Relaxed surfaces of Ta12N20Na5 (C2/m)

Miller indices refer to the conventional cell with roughly a = 5.4 Å, b = 15.5 Å, c = 10.8 Å, beta = 100.2°. A slab's termination, or an adsorbate's site, needn't be the most stable one. Unless it was free, the lattice is the bulk crystal's, which may come from another functional.

A (001) slab (20 N, 5 Na and 12 Ta atoms), relaxed in r2SCAN with the first 13 atoms held:
37
Lattice="5.3833 0 0 2.6917 7.7479 0 0 0 25.5707" pbc="T T F"
N 4.642 1.521 11.444
N 7.334 6.227 11.444
N 1.784 0 11.47
N 1.769 3.04 11.489
N 4.461 4.708 11.489
Na 3.613 0 12.785
Ta 0.921 1.591 12.785
Ta 3.613 6.157 12.785
N 0.058 0 14.101
N 2.584 1.521 14.126
N 5.457 3.04 14.082
N 2.765 4.708 14.082
N 5.275 6.227 14.126
Na 1.784 2.946 7.607
Na 4.476 4.802 7.607
N 3.629 0 9.239
N 0.985 1.573 9.236
N 3.587 3.112 9.216
N 6.279 4.636 9.216
N 3.677 6.175 9.236
Ta 0.077 0 9.991
Ta 2.756 1.558 10.216
Ta 5.447 6.19 10.216
Ta 5.302 3.175 10.421
Ta 2.61 4.573 10.421
Ta 1.948 3.208 15.187
Ta 4.64 4.539 15.187
Ta 4.616 1.518 15.357
Ta 7.308 6.23 15.357
Ta 1.868 0 15.498
N 3.623 3.094 16.275
N 6.315 4.654 16.275
N 0.915 1.569 16.362
N 3.607 6.179 16.362
N 3.578 0 16.467
Na 2.672 1.849 17.985
Na 5.364 5.899 17.985

A (001) slab (20 N, 5 Na and 12 Ta atoms), relaxed in r2SCAN with the first 13 atoms held:
37
Lattice="5.3833 0 0 2.6917 7.7479 0 0 0 23.8381" pbc="T T F"
Ta 0.047 0 10.062
Ta 2.693 1.544 10.241
Ta 5.384 6.203 10.241
Ta 5.301 3.185 10.404
Ta 2.609 4.563 10.404
N 4.642 1.521 11.444
N 7.334 6.227 11.444
N 1.784 0 11.47
N 1.769 3.04 11.489
N 4.461 4.708 11.489
Na 3.613 0 12.785
Ta 0.921 1.591 12.785
Ta 3.613 6.157 12.785
Na 4.522 1.576 7.534
Na 7.214 6.172 7.534
Na 1.819 3.031 7.576
Na 4.51 4.716 7.576
N 3.685 0 9.11
N 0.965 1.564 9.185
N 3.617 3.105 9.179
N 6.308 4.643 9.179
N 3.657 6.184 9.185
N 0.059 0 14.111
N 5.439 2.927 14.093
N 2.747 4.821 14.093
N 2.529 1.518 14.156
N 5.221 6.23 14.156
Ta 4.406 1.58 15.364
Ta 1.71 3.061 15.372
Ta 4.402 4.687 15.372
Ta 7.097 6.168 15.364
Ta 1.739 0 15.577
N 3.536 3.091 16.236
N 6.228 4.656 16.236
N 3.568 0 16.304
N 0.811 1.584 16.356
N 3.502 6.164 16.356

A (101) slab (100 N, 25 Na and 60 Ta atoms), relaxed in r2SCAN:
185
Lattice="12.8467 0 0 0 15.4958 0 0 0 24.4017" pbc="T T F"
N 2.59 0 7.108
Na 11.317 7.748 7.122
Na 4.957 4.922 7.424
N 2.894 6.112 7.413
N 2.894 9.384 7.413
Na 4.957 10.574 7.424
Na 4.839 1.573 7.493
N 2.891 3.067 7.518
N 2.891 12.429 7.518
Na 4.839 13.922 7.493
N 9.662 2.89 7.607
N 0.042 2.956 7.608
N 0.042 12.539 7.608
N 9.662 12.605 7.607
Ta 1.661 1.625 7.707
Ta 1.646 4.671 7.733
N 0.219 6.233 7.748
Ta 1.837 7.748 7.725
N 0.219 9.263 7.748
Ta 1.646 10.825 7.733
Ta 1.661 13.87 7.707
N 9.69 0 7.803
N 12.553 0 7.771
N 9.642 6.218 7.93
N 9.642 9.278 7.93
N 6.845 0 7.994
Ta 11.29 1.73 7.953
N 6.904 3.059 8.008
N 6.967 6.114 7.954
Ta 8.151 7.748 8.026
N 6.967 9.382 7.954
N 6.904 12.437 8.008
Ta 11.29 13.766 7.953
Ta 8.257 1.539 8.118
Ta 8.464 4.676 8.054
Ta 8.464 10.82 8.054
Ta 8.257 13.957 8.118
N 1.606 7.748 9.64
N 1.481 1.538 9.664
N 1.513 4.68 9.686
Ta 0.06 6.254 9.678
Ta 0.06 9.242 9.678
N 1.513 10.816 9.686
N 1.481 13.958 9.664
Ta 12.745 3.239 9.848
Ta 12.745 12.257 9.848
Ta 0.231 0 9.867
N 11.427 1.558 9.922
N 11.404 4.702 9.913
Na 3.402 6.196 9.934
Na 3.402 9.299 9.934
N 11.404 10.794 9.913
N 11.427 13.937 9.922
Na 3.354 3.042 9.98
Ta 6.564 3.097 9.995
N 8.291 4.763 9.972
N 8.256 7.748 9.956
N 11.403 7.748 9.978
N 8.291 10.733 9.972
Ta 6.564 12.398 9.995
Na 3.354 12.454 9.98
Ta 6.408 0 10.065
Na 9.81 0 10.105
N 8.146 1.573 10.071
N 5.315 4.648 10.107
Ta 9.971 6.165 10.09
Ta 9.971 9.331 10.09
N 5.315 10.848 10.107
N 8.146 13.923 10.071
N 5.281 1.599 10.156
Ta 6.637 6.136 10.161
N 5.358 7.748 10.182
Ta 6.637 9.359 10.161
N 5.281 13.896 10.156
N 12.801 0 11.903
Ta 11.577 1.633 11.953
N 0.056 3.106 12.016
N -0.001 6.161 11.992
N -0.001 9.335 11.992
N 0.056 12.39 12.016
Ta 11.577 13.863 11.953
N 6.86 0 12.07
N 6.765 2.974 12.142
Ta 11.491 4.702 12.065
Ta 11.491 10.793 12.065
N 6.765 12.522 12.142
Na 1.927 1.537 12.201
Ta 8.35 1.777 12.201
Na 1.927 4.755 12.201
N 6.7 6.227 12.22
N 10.001 6.227 12.181
Ta 5.016 7.748 12.198
Na 8.35 7.748 12.201
Ta 11.684 7.748 12.203
N 6.7 9.269 12.22
N 10.001 9.269 12.181
Na 1.927 10.741 12.201
Ta 8.35 13.719 12.201
Na 1.927 13.959 12.201
N 9.84 0 12.332
N 9.936 2.974 12.26
Ta 5.209 4.702 12.337
Ta 5.209 10.793 12.337
N 9.936 12.522 12.26
Ta 5.123 1.633 12.448
N 3.798 3.106 12.386
N 3.854 6.161 12.41
N 3.854 9.335 12.41
N 3.798 12.39 12.386
Ta 5.123 13.863 12.448
N 3.9 0 12.499
N 11.42 1.599 14.246
Ta 10.064 6.136 14.24
N 11.342 7.748 14.219
Ta 10.064 9.359 14.24
N 11.42 13.896 14.246
Na 6.891 0 14.297
Ta 10.292 0 14.337
N 8.554 1.573 14.331
N 11.385 4.648 14.294
Ta 6.73 6.165 14.312
Ta 6.73 9.331 14.312
N 11.385 10.848 14.294
N 8.554 13.923 14.331
Na 0.5 3.042 14.422
Ta 10.136 3.097 14.407
N 8.409 4.763 14.43
N 5.298 7.748 14.423
N 8.444 7.748 14.445
N 8.409 10.733 14.43
Ta 10.136 12.398 14.407
Na 0.5 12.454 14.422
Ta 3.623 0 14.535
N 5.274 1.558 14.48
N 5.297 4.702 14.488
Na 0.452 6.196 14.467
Na 0.452 9.299 14.467
N 5.297 10.794 14.488
N 5.274 13.937 14.48
Ta 3.956 3.239 14.554
Ta 3.956 12.257 14.554
N 2.373 1.538 14.737
N 2.341 4.68 14.716
Ta 3.794 6.254 14.724
Ta 3.794 9.242 14.724
N 2.341 10.816 14.716
N 2.373 13.958 14.737
N 2.248 7.748 14.762
Ta 8.444 1.539 16.284
Ta 8.236 4.676 16.348
Ta 8.236 10.82 16.348
Ta 8.444 13.957 16.284
N 9.856 0 16.408
Ta 5.41 1.73 16.449
N 9.796 3.059 16.394
N 9.733 6.114 16.448
Ta 8.549 7.748 16.376
N 9.733 9.382 16.448
N 9.796 12.437 16.394
Ta 5.41 13.766 16.449
N 7.059 6.218 16.471
N 7.059 9.278 16.471
N 4.147 0 16.631
N 7.01 0 16.598
Ta 2.193 1.625 16.694
Ta 2.207 4.671 16.669
N 3.634 6.233 16.654
Ta 2.016 7.748 16.676
N 3.634 9.263 16.654
Ta 2.207 10.825 16.669
Ta 2.193 13.87 16.694
N 7.039 2.89 16.795
N 3.812 2.956 16.794
N 3.812 12.539 16.794
N 7.039 12.605 16.795
Na 11.861 1.573 16.909
N 0.963 3.067 16.884
N 0.963 12.429 16.884
Na 11.861 13.922 16.909
Na 11.743 4.922 16.978
N 0.96 6.112 16.989
N 0.96 9.384 16.989
Na 11.743 10.574 16.978
N 1.264 0 17.294
Na 5.384 7.748 17.28

A (001) slab with O added as an adsorbate (20 N, 5 Na, 1 O and 12 Ta atoms), relaxed in r2SCAN with the first 25 atoms held:
38
Lattice="5.3833 0 0 2.6917 7.7479 0 0 0 25.5707" pbc="T T F"
Na 1.784 2.946 6.357
Na 4.476 4.802 6.357
N 3.629 0 7.989
N 0.985 1.573 7.986
N 3.587 3.112 7.966
N 6.279 4.636 7.966
N 3.677 6.175 7.986
Ta 0.077 0 8.741
Ta 2.756 1.558 8.966
Ta 5.447 6.19 8.966
Ta 5.302 3.175 9.171
Ta 2.61 4.573 9.171
N 1.784 0 10.22
N 4.642 1.521 10.194
N 1.769 3.04 10.239
N 4.461 4.708 10.239
N 7.334 6.227 10.194
Na 3.613 0 11.535
Ta 0.921 1.591 11.535
Ta 3.613 6.157 11.535
N 5.457 3.04 12.832
N 2.765 4.708 12.832
N 0.058 0 12.851
N 2.584 1.521 12.876
N 5.275 6.227 12.876
Ta 1.967 3.15 13.907
Ta 4.707 4.474 13.855
Ta 7.327 6.274 14.119
Ta 1.831 0.082 14.197
N 6.32 4.655 15.004
N 3.607 3.214 15.111
N 3.561 6.299 15.136
N 6.27 7.669 15.23
N 1.099 1.626 15.279
Ta 4.558 1.598 15.681
Na 5.3 6.031 16.663
Na 2.156 2.761 17.072
O 4.351 1.788 17.46

A (001) slab with O added as an adsorbate (20 N, 5 Na, 1 O and 12 Ta atoms), relaxed in r2SCAN with the first 25 atoms held:
38
Lattice="5.3833 0 0 2.6917 7.7479 0 0 0 25.5707" pbc="T T F"
Na 2.672 1.849 6.335
Na 5.364 5.899 6.335
N 3.578 0 7.854
N 0.915 1.569 7.959
N 3.623 3.094 8.046
N 6.315 4.654 8.046
N 3.607 6.179 7.959
Ta 1.868 0 8.822
Ta 4.616 1.518 8.964
Ta 7.308 6.23 8.964
Ta 1.948 3.208 9.133
Ta 4.64 4.539 9.133
N 0.058 0 10.22
N 2.584 1.521 10.194
N 5.457 3.04 10.239
N 2.765 4.708 10.239
N 5.275 6.227 10.194
Na 3.613 0 11.535
Ta 0.921 1.591 11.535
Ta 3.613 6.157 11.535
N 1.769 3.04 12.832
N 4.461 4.708 12.832
N 1.784 0 12.851
N 4.642 1.521 12.876
N 7.334 6.227 12.876
Ta 2.91 1.541 13.852
Ta 5.601 6.207 13.852
Ta 5.535 3.026 14.16
Ta 2.843 4.722 14.16
N 3.667 3.048 15
N 6.359 4.7 15
N 3.476 0 15.169
N 1.045 1.669 15.247
N 3.736 6.079 15.247
Ta 0.045 0 15.592
Na 2.848 1.738 16.848
Na 5.538 6.011 16.848
O 5.264 0 17.385

A (001) slab (20 N, 5 Na and 12 Ta atoms), relaxed in r2SCAN with the first 25 atoms held:
37
Lattice="5.3833 0 0 2.6917 7.7479 0 0 0 25.5707" pbc="T T F"
Na 1.784 2.946 6.357
Na 4.476 4.802 6.357
N 3.629 0 7.989
N 0.985 1.573 7.986
N 3.587 3.112 7.966
N 6.279 4.636 7.966
N 3.677 6.175 7.986
Ta 0.077 0 8.741
Ta 2.756 1.558 8.966
Ta 5.447 6.19 8.966
Ta 5.302 3.175 9.171
Ta 2.61 4.573 9.171
N 1.784 0 10.22
N 4.642 1.521 10.194
N 1.769 3.04 10.239
N 4.461 4.708 10.239
N 7.334 6.227 10.194
Na 3.613 0 11.535
Ta 0.921 1.591 11.535
Ta 3.613 6.157 11.535
N 5.457 3.04 12.832
N 2.765 4.708 12.832
N 0.058 0 12.851
N 2.584 1.521 12.876
N 5.275 6.227 12.876
Ta 1.962 3.152 13.874
Ta 4.699 4.485 13.86
Ta 7.302 6.27 14.125
Ta 1.803 0.068 14.18
N 6.322 4.654 15.011
N 3.558 6.285 15.117
N 3.603 3.226 15.16
N 1.082 1.634 15.271
N 6.254 7.67 15.268
Ta 4.554 1.595 15.518
Na 5.246 6.053 16.72
Na 1.965 3.069 16.962
